Relaxed structures: amorphous As48Ga17Se35

A learned potential made each cell by melting and quenching, and DFT then relaxed it at 0 K.

A cell of the glass, with its volume free (As47Ga17Se34), relaxed in r2SCAN+rVV10:
98
Lattice="13.6519 0 0 0 13.6519 0 0 0 13.6519" pbc="T T T"
As 7.07 12.225 0.045
As 10.239 3.058 0.18
Se 4.055 13.351 0.315
Se 0.639 5.443 0.398
Se 2.069 10.026 0.527
As 10.57 9.574 0.595
As 8.503 8.18 0.755
As 9.389 0.867 0.991
As 5.88 5.375 1.241
As 4.14 3.703 1.342
As 7.02 1.611 1.437
Se 0.854 1.425 1.646
Se 12.253 12.366 1.571
As 10.936 6.363 1.764
Se 7.691 3.867 2.029
Se 3.703 7.599 1.961
Ga 0.229 3.769 2.096
As 11.381 3.912 2.222
As 13.16 9.508 2.73
As 10.954 10.665 2.732
Se 8.935 7.155 2.913
Ga 3.622 9.837 2.917
As 5.593 6.866 3.231
Se 5.801 10.884 3.208
As 9.951 0.659 3.41
Ga 3.284 4.106 3.607
Ga 1.799 0.574 3.797
Se 13.313 7.379 3.792
As 7.559 0.684 3.913
As 2.159 11.747 3.91
Se 1.001 4.399 4.238
As 10.851 2.763 4.341
Se 3.848 1.752 4.358
As 6.887 2.992 4.641
As 0.049 10.832 4.751
Se 4.723 5.487 4.986
As 5.185 12.274 5.055
Se 8.98 4.044 5.342
Se 3.434 8.907 5.286
As 8.415 10.729 5.346
Ga 0.97 8.609 5.436
Se 0.132 0.793 5.625
As 10.098 7.32 5.835
As 7.808 8.392 6.043
As 11.56 9.332 6.072
As 3.217 11.191 6.101
Ga 7.685 0.346 6.552
Ga 3.857 1.915 6.8
Ga 0.138 2.894 6.898
Se 11.958 4.442 6.94
As 6.757 11.736 6.872
Se 10.03 0.757 6.958
Se 6.321 2.344 7.097
As 10.1 10.903 7.203
Ga 10.051 3.071 7.546
Se 2.368 3.771 7.524
Se 0.747 7.468 7.533
Ga 1.093 13.609 7.814
Se 3.455 0.035 8.132
As 8.877 8.995 8.164
As 10.33 6.916 8.288
As 12.384 8.471 8.278
Se 0.143 11.504 8.312
As 6.769 6.017 8.442
As 5.028 7.842 8.447
Se 13.435 1.596 9.079
Se 8.921 3.789 9.546
As 5.084 4.444 9.463
As 3.411 6.306 9.656
Ga 1.382 3.255 9.813
As 7.585 10.249 9.839
Se 0.303 5.308 10.199
As 8.828 13.454 10.225
As 11.254 10.765 10.394
Ga 1.131 11.3 10.467
As 5.903 8.597 10.617
Se 3.416 10.819 10.553
As 7.501 6.686 10.745
As 8.926 2.089 11.268
As 9.316 9.422 11.393
As 6.617 13.128 11.413
Se 2.858 2.698 11.688
As 5.893 5.058 11.748
Se 13.129 9.831 11.714
As 10.659 12.804 11.783
Se 11.151 6.508 11.893
Se 6.583 1.849 12.003
Se 0.5 13.199 12.036
As 3.983 6.612 12.084
Ga 12.787 4.773 12.171
Se 12.161 2.473 12.541
Ga 3.745 11.195 12.891
As 9.249 11.236 13.024
Ga 2.182 0.859 13.171
Ga 2.817 4.747 13.176
As 9.444 5.999 13.465
Se 5.902 10.169 13.479
Ga 0.129 11.355 13.628

A cell of the glass, with its volume free (As49Ga17Se36), relaxed in r2SCAN+rVV10:
102
Lattice="13.9712 0 0 0 13.9712 0 0 0 13.9712" pbc="T T T"
Ga 12.676 2.655 0.085
As 6.425 7.93 0.196
As 6.289 3.76 0.279
Se 6.743 12.221 0.355
Se 0.187 0.882 0.562
As 4.432 9.362 0.606
Se 9.762 9.161 0.797
Se 2.638 3.957 0.923
Ga 4.415 2.347 1.063
As 12.778 11.231 1.1
As 12.102 8.885 1.339
Se 9.909 13.633 1.334
Se 11.335 3.327 2.139
As 6.492 6.385 2.156
As 0.872 10.591 2.319
As 6.768 10.854 2.344
As 4.104 6.644 2.812
As 4.329 10.537 2.773
As 11.534 12.597 2.811
Ga 9.925 1.5 2.888
Se 4.059 1.138 3.104
Se 7.601 2.625 3.148
As 0.96 12.756 3.597
Se 0.687 5.916 3.698
As 11.739 9.153 3.734
Ga 6.215 0.702 3.845
As 7.252 8.165 3.815
As 9.951 10.984 3.901
As 7.601 12.597 3.898
Se 10.933 6.989 4.16
Se 0.75 1.927 4.267
Ga 12.424 2.493 4.28
As 4.824 8.611 4.304
Se 4.182 4.715 4.409
As 0.139 9.445 4.466
As 3.188 12.438 4.665
Ga 6.657 4.146 4.811
Ga 1.398 4.079 4.939
Se 10.763 0.895 5.011
Ga 12.919 6.23 5.316
Se 7.175 6.454 5.657
As 0.001 11.644 5.662
Se 11.858 4.129 6.017
As 6.588 11.78 6.034
As 5.55 0.093 6.279
As 2.277 10.741 6.276
As 10.564 11.477 6.252
As 3.067 0.204 6.459
Ga 4.784 6.092 6.469
Se 9.982 9.205 6.714
Se 3.158 7.657 6.991
As 8.619 12.816 7.062
As 6.731 3.215 7.158
Se 13.359 7.539 7.257
Se 1.613 4.054 7.388
Ga 13.28 3.282 7.823
Ga 1.381 6.414 8.009
As 8.861 4.141 8.067
Se 6.387 8.868 8.093
As 3.075 12.265 8.073
Se 5.104 4.557 8.238
Se 13.32 0.963 8.28
As 6.395 0.937 8.449
Se 9.775 2.009 8.634
Ga 8.631 9.59 8.64
As 0.818 11.971 9.122
Se 4.277 1.415 9.398
As 8.714 11.919 9.411
Se 12.331 4.675 9.632
Se 9.46 7.366 9.56
As 5.094 10.185 9.56
Se 11.744 10.348 9.733
As 1.699 9.718 9.792
Se 6.37 12.286 9.796
As 13.451 8.506 10.098
As 7.445 4.125 10.17
Ga 10.934 2.899 10.513
Se 1.561 6.494 10.499
Ga 13.824 1.037 10.617
As 7.391 6.586 10.664
Se 1.52 2.76 11.122
Ga 0.13 4.741 11.343
Se 0.903 12.982 11.299
Ga 5.128 1.758 11.642
As 6.222 9.506 11.643
As 10.662 7.462 11.712
Se 7.37 0.855 11.928
As 9.167 3.98 11.9
Se 11.801 1.308 12.031
As 12.054 11.007 12.074
Se 5.156 4.111 12.178
As 4.913 7.429 12.158
As 1.812 10.111 12.278
As 9.908 9.733 12.422
As 13.544 9.065 12.528
As 8.736 6.263 12.773
As 4.985 11.193 12.998
Se 3.787 0.642 13.328
As 2.762 8.054 13.303
Ga 1.871 2.188 13.501
Se 13.1 4.946 13.474
As 8.224 2.348 13.55

A cell of the glass, with its volume free (As47Ga17Se34), relaxed in r2SCAN+rVV10:
98
Lattice="13.7741 0 0 0 13.7741 0 0 0 13.7741" pbc="T T T"
As 10.262 8.899 0.027
Se 4.45 0.832 0.702
As 4.411 5.993 0.669
As 12.623 9.256 0.756
Se 8.146 1.836 0.939
As 12.412 3.819 0.867
As 11.942 1.437 1.321
Se 10.461 5.258 1.327
Ga 2.913 2.606 1.463
Ga 2.508 13.306 1.541
As 12.425 11.55 1.734
Ga 5.473 11.347 2.116
Ga 8.656 3.769 2.212
Se 9.34 9.259 2.173
Ga 6.355 0.989 2.286
Se 7.108 5.554 2.281
Se 5.559 8.918 2.348
Ga 2.875 9.306 2.267
As 9.958 11.585 2.385
Se 3.475 4.712 2.544
Se 3.225 11.621 3.105
Se 7.123 12.638 3.143
Se 1.912 1.259 3.216
Se 13.468 4.411 3.152
Ga 13.32 1.918 3.271
Ga 5.657 4.308 3.662
Se 13.247 10.369 3.657
Ga 11.205 5.183 3.77
As 2.563 7.619 4.027
Se 5.728 2.039 4.306
Se 9.66 3.435 4.413
As 10.046 12.187 4.769
Se 11.622 7.214 4.893
Se 8.105 8.179 4.901
As 4.402 8.945 5.083
Se 12.616 1.436 5.506
As 0.111 13.199 5.537
As 0.894 8.51 5.64
As 12.212 11.291 5.631
Ga 8.486 10.49 5.822
Se 5.815 5.103 5.97
Ga 6.123 7.513 6.088
Ga 8.091 4.111 6.323
Se 6.372 11.49 6.279
As 2.885 2.271 6.355
Ga 9.799 7.319 6.48
As 0.792 6.203 6.554
As 3.188 13.537 6.554
As 2.923 8.839 7.009
Se 7.944 1.821 7.073
Se 11.258 4.046 7.581
Se 9.881 9.632 7.67
As 1.091 13.325 7.884
As 9.291 5.428 7.981
As 2.846 6.587 8.026
As 1.081 2.025 8.132
Ga 10.084 1.984 8.085
As 4.645 2.609 8.122
Se 11.162 13.579 8.114
As 12.747 6.66 8.159
As 4.892 0.152 8.318
Ga 5.679 10.35 8.267
Se 6.137 7.955 8.442
Se 3.238 10.583 8.537
Se 13.225 9.026 8.569
As 7.526 13.413 9.638
As 0.307 5.308 9.788
As 8.48 9.469 9.752
As 2.876 2.415 9.896
As 1.638 7.404 9.997
As 6.778 11.172 10.309
As 11.407 13.082 10.432
As 9.556 2.373 10.524
As 3.886 0.238 10.581
As 7.16 3.003 10.607
As 4.778 5.136 10.737
Ga 12.105 8.948 10.684
As 10.39 10.724 10.691
Se 10.775 6.94 10.898
As 7.092 6.117 11.065
Se 12.925 1.818 11.223
As 3.611 7.153 11.397
As 9.327 0.139 11.451
As 6.195 0.79 11.459
As 12.586 5.634 11.745
As 11.391 3.427 12.094
Se 7.135 8.178 12.206
Se 13.67 9.634 12.386
As 7.398 4.275 12.77
Se 9.712 11.099 12.941
As 4.933 4.06 12.967
Se 1.566 3.158 13.394
As 2.245 6.62 13.383
Se 1.175 12.868 13.429
Ga 0.056 1.22 13.491
Se 5.476 11.386 13.476
As 2.597 9.088 13.566
As 5.156 9.033 13.663

A cell of the glass, with its volume free (As49Ga17Se36), relaxed in r2SCAN+rVV10:
102
Lattice="14.0389 0 0 0 14.0389 0 0 0 14.0389" pbc="T T T"
As 13.136 6.289 0.001
Se 8.967 11.41 0.088
Se 4.813 2.443 0.218
Ga 7.069 3.089 0.443
Ga 9.878 9.423 1.029
As 13.746 9.334 1.086
Se 8.533 1.226 1.326
As 11.483 3.746 1.385
Se 5.018 12.745 1.38
Se 12.299 1.583 1.657
As 0.895 11.428 1.694
As 1.525 4.28 2.333
Ga 6.794 13.926 2.314
Se 7.204 4.599 2.367
Se 13.289 5.21 2.47
Se 11.752 9.142 2.476
As 6.434 10.365 2.538
As 4.758 4.576 2.615
As 1.963 6.798 2.555
Se 8.057 8.465 2.577
As 4.457 7.015 2.834
As 2.535 10.381 3.146
As 13.251 12.473 3.119
Se 8.079 12 3.344
Ga 8.232 2.541 3.401
Ga 3.569 12.634 3.379
Se 2.784 0.818 3.566
Ga 11.51 1.543 3.982
Ga 0.702 0.011 4.307
Se 6.371 1.268 4.349
Se 10.497 13.491 4.33
Se 10.092 3.383 4.498
As 9.345 8.982 4.642
As 1.949 4.054 4.84
As 9.686 6.578 4.823
As 5.508 9.783 4.84
As 4.447 4.295 5.04
As 1.669 6.54 5.04
Se 1.352 9.733 5.134
Se 13.514 1.987 5.222
As 4.188 6.765 5.325
Ga 13.545 11.297 5.276
Ga 7.065 13.136 5.268
Se 4.894 12.057 5.518
As 7.435 5.934 5.619
As 7.555 9.589 6.268
Se 1.041 12.92 6.599
Ga 10.627 12.883 6.612
Se 11.626 10.705 6.678
As 7.805 3.905 7.007
Ga 10.733 6.574 6.996
Se 12.878 7.632 7.063
Ga 13.733 0.685 7.292
Se 11.523 4.276 7.315
Se 8.174 12.943 7.348
As 6.948 7.488 7.425
As 13.632 5.421 7.655
Se 5.028 1.616 8.035
As 5.537 4.074 8.033
Se 11.617 0.24 8.328
Se 0.881 2.442 8.58
Se 9.006 7.265 8.712
Ga 7.146 0.593 8.933
As 8.794 4.677 9.225
Se 9.044 1.914 9.61
Ga 3.006 1.734 9.686
As 2.643 5.517 9.653
As 13.764 10.767 9.658
As 11.773 9.255 9.814
As 12.936 5.531 10.012
Ga 12.159 12.57 10.127
Se 6.576 4.44 10.189
Se 10.11 11.033 10.194
Se 2.67 13.477 10.344
As 13.221 3.108 10.37
As 4.512 6.936 10.412
Se 6.995 12.936 10.595
As 3.056 8.946 10.744
Se 3.382 3.669 11.037
As 0.874 6.601 11.019
As 6.847 8.973 11.151
As 4.915 10.504 11.493
Se 12.538 0.036 11.911
As 9.194 1.764 11.998
As 0.711 10.753 11.956
Ga 8.77 10.136 12.126
Ga 0.691 13.23 12.146
As 5.252 1.319 12.187
As 12.195 8.391 12.164
As 7.349 0.088 12.6
As 0.131 3.115 12.64
As 3.81 13.333 12.592
Se 8.44 3.955 12.767
As 4.478 6.397 12.833
Se 9.927 7.993 12.959
As 12 4.277 13.051
As 1.216 5.323 13.085
As 2.768 8.247 13.111
As 12.675 10.53 13.263
As 6.381 7.962 13.374
Se 2.02 0.342 13.77
As 4.664 9.735 13.857

A cell of the glass, with its volume free (As47Ga17Se34), relaxed in r2SCAN+rVV10:
98
Lattice="13.6531 0 0 0 13.6531 0 0 0 13.6531" pbc="T T T"
As 8.378 10.334 0.111
Se 0.459 9.146 0.373
Ga 4.073 13.089 0.839
As 9.637 3.797 0.998
As 2.614 8.392 1.147
As 10.951 12.724 1.175
As 10.788 8.416 1.282
As 8.384 7.719 1.408
Se 5.206 11.009 1.462
Se 1.846 12.264 1.552
As 2.005 2.767 1.726
As 5.348 5.601 1.813
As 13.271 3.792 1.906
Se 4.764 1.355 2.099
As 7.941 2.445 2.261
As 0.277 6.133 2.307
As 2.98 4.912 2.472
As 8.997 5.542 2.64
As 3.066 10.352 2.628
As 11.548 6.632 2.785
As 12.262 11.599 3.035
As 11.321 1.485 3.138
As 5.176 7.786 3.115
Se 7.818 12.704 3.216
As 10.441 9.911 3.267
As 6.858 4.382 3.436
As 7.525 8.499 3.649
As 1.647 2.163 4.149
As 12.968 3.009 4.247
As 9.306 2.43 4.307
As 1.84 8.246 4.611
Ga 7.522 10.85 4.678
As 11.118 13.215 4.665
As 0.622 6.03 4.767
As 11.296 8.075 4.772
As 2.6 4.425 4.861
As 8.982 7.14 5.14
As 8.455 0.227 5.221
As 4.024 7.289 5.264
Se 5.159 11.191 5.398
Se 1.817 12.017 5.384
Se 6.026 1.203 5.688
Se 12.514 0.382 6.433
Se 9.12 10.849 6.43
Ga 1.291 9.867 6.481
Ga 4.672 9.145 6.699
Se 11.29 4.122 6.875
As 2.775 13.635 6.868
Se 7.549 4.783 6.975
Ga 8.701 8.613 7.063
Se 12.68 10.249 7.108
As 5.274 12.963 7.129
Ga 10.973 1.792 7.701
Ga 6.923 2.467 7.699
Se 1.198 2.967 7.741
Se 0.373 6.686 7.764
Se 6.528 8.589 8.213
Ga 9.639 5.133 8.311
Ga 6.059 6.205 8.289
Se 2.915 9.541 8.343
Se 8.792 1.208 8.432
Se 3.837 5.474 8.36
Ga 13.201 4.47 8.455
Ga 12.442 8.367 8.514
Se 10.071 7.547 8.769
Se 5.029 2.154 9.073
Ga 2.378 7.229 9.099
Se 2.089 13.018 9.056
Ga 0.889 1.396 9.517
Se 12.089 0.922 9.808
Se 9.01 11.442 9.874
As 10.005 4.032 10.461
As 12.252 5.056 10.625
Se 6.647 5.697 10.574
Se 12.886 9.197 10.7
As 6.736 11.37 10.799
Ga 5.607 3.5 10.921
Se 1.96 6.624 11.396
Se 1.468 2.3 11.65
As 8.832 5.819 11.639
Se 3.178 10.71 11.573
As 7.606 9.178 11.669
As 9.696 12.754 11.755
Se 13.367 12.409 11.875
As 11.457 1.757 12.064
As 13.449 7.339 12.072
Se 4.251 0.122 12.246
Se 7.321 2.34 12.336
As 13.213 3.513 12.326
Se 4.158 4.151 12.726
Se 5.822 7.96 12.727
As 7.464 12.515 12.914
Ga 1.378 11.17 13.003
As 10.749 10.923 13.12
Ga 4.186 9.522 13.297
Ga 4.974 2.046 13.45
As 7.668 4.506 13.376
As 12.865 0.284 13.621

A cell of the glass, with its volume free (As49Ga17Se36), relaxed in r2SCAN+rVV10:
102
Lattice="14.0776 0 0 0 14.0776 0 0 0 14.0776" pbc="T T T"
Ga 5.869 2.673 0.032
Se 6.005 5.96 0.548
Se 2.852 8.829 0.545
Se 1.924 2.566 0.611
Ga 10.077 4.161 0.685
Ga 4.619 10.408 1.05
Se 13.297 6.497 1.091
Se 9.259 6.396 1.268
Ga 11.361 7.855 1.282
Ga 8.249 1.667 1.927
As 8.587 13.317 1.855
Se 3.636 12.336 2.094
Se 5.921 2.314 2.457
Ga 5.732 4.811 2.71
As 10.841 12.914 2.728
Se 13.822 0.155 2.797
Se 5.692 9.047 2.804
Se 10.009 2.989 2.929
Ga 2.224 3.253 2.906
Se 3.351 5.418 3.038
As 7.873 10.1 3.039
Se 11.744 9.378 3.083
As 2.234 10.794 3.315
Ga 9.136 5.245 3.422
Ga 13.225 6.039 3.391
As 7.046 12.439 3.596
Se 13.983 3.735 3.699
As 11.897 0.722 4
Se 3.195 1.624 4.332
Se 7.095 5.397 4.569
Ga 1.184 0.498 4.726
Se 11.058 5.896 4.721
Se 0.606 7.545 4.686
Ga 10.509 8.297 4.749
Ga 4.138 9.819 4.679
As 10.404 11.733 4.894
Se 8.237 8.977 5.142
Se 1.343 12.095 5.219
Ga 2.73 6.353 5.267
As 8.262 12.523 5.724
As 8.694 0.875 5.848
Ga 0.419 3.574 6.061
Se 4.161 7.945 6.166
Se 5.147 11.438 6.2
As 11.767 13.31 6.194
As 6.334 1.215 6.669
Se 0.08 1.32 6.705
Se 2.568 4.48 6.82
Ga 13.664 7.269 6.872
Ga 3.088 12.297 6.881
Se 11.619 8.643 6.955
Se 13.038 4.968 7.444
As 6.128 3.562 7.549
As 10.336 0.533 7.744
Se 13.044 11.985 7.789
Se 2.882 0.322 8
As 10.372 7.163 8.519
As 8.292 3.466 8.679
Ga 1.118 5.386 8.676
Se 1.023 7.756 8.692
As 8.441 8.766 8.704
As 6.782 14.003 8.697
Se 2.644 10.643 8.764
As 6.792 6.926 8.922
As 9.386 12.586 8.867
As 11.328 10.943 9.125
As 4.478 13.814 9.618
As 5.384 2.897 9.928
As 4.552 11.367 10.061
As 13.174 3.178 10.188
As 7.482 1.69 10.31
As 8.078 5.363 10.346
As 11.764 8.117 10.398
As 5.344 8.14 10.538
As 1.074 11.564 10.501
As 13.181 0.752 10.586
Se 1.322 3.957 10.573
As 8.611 9.734 11.005
As 10.81 1.454 11.077
As 12.016 12.371 11.052
As 4.204 6.078 11.297
As 9.767 13.28 11.28
As 3.767 1.56 11.473
As 6.105 4.544 11.571
As 11.653 4.496 11.629
Se 13.048 6.449 11.56
As 0.373 9.566 11.865
As 9.921 7.927 12.002
As 3.079 11.677 12.06
As 2.822 9.214 12.257
As 6.836 8.762 12.455
Se 5.564 0.618 12.687
As 13.553 0.341 13.092
Se 5.976 10.925 13.176
As 3.671 3.476 13.402
As 11.343 1.354 13.517
As 12.366 12.214 13.493
Se 8.332 2.719 13.707
Se 10.687 9.416 13.686
As 3.736 5.979 13.79
Se 0.333 10.983 13.805
As 12.26 3.642 13.871
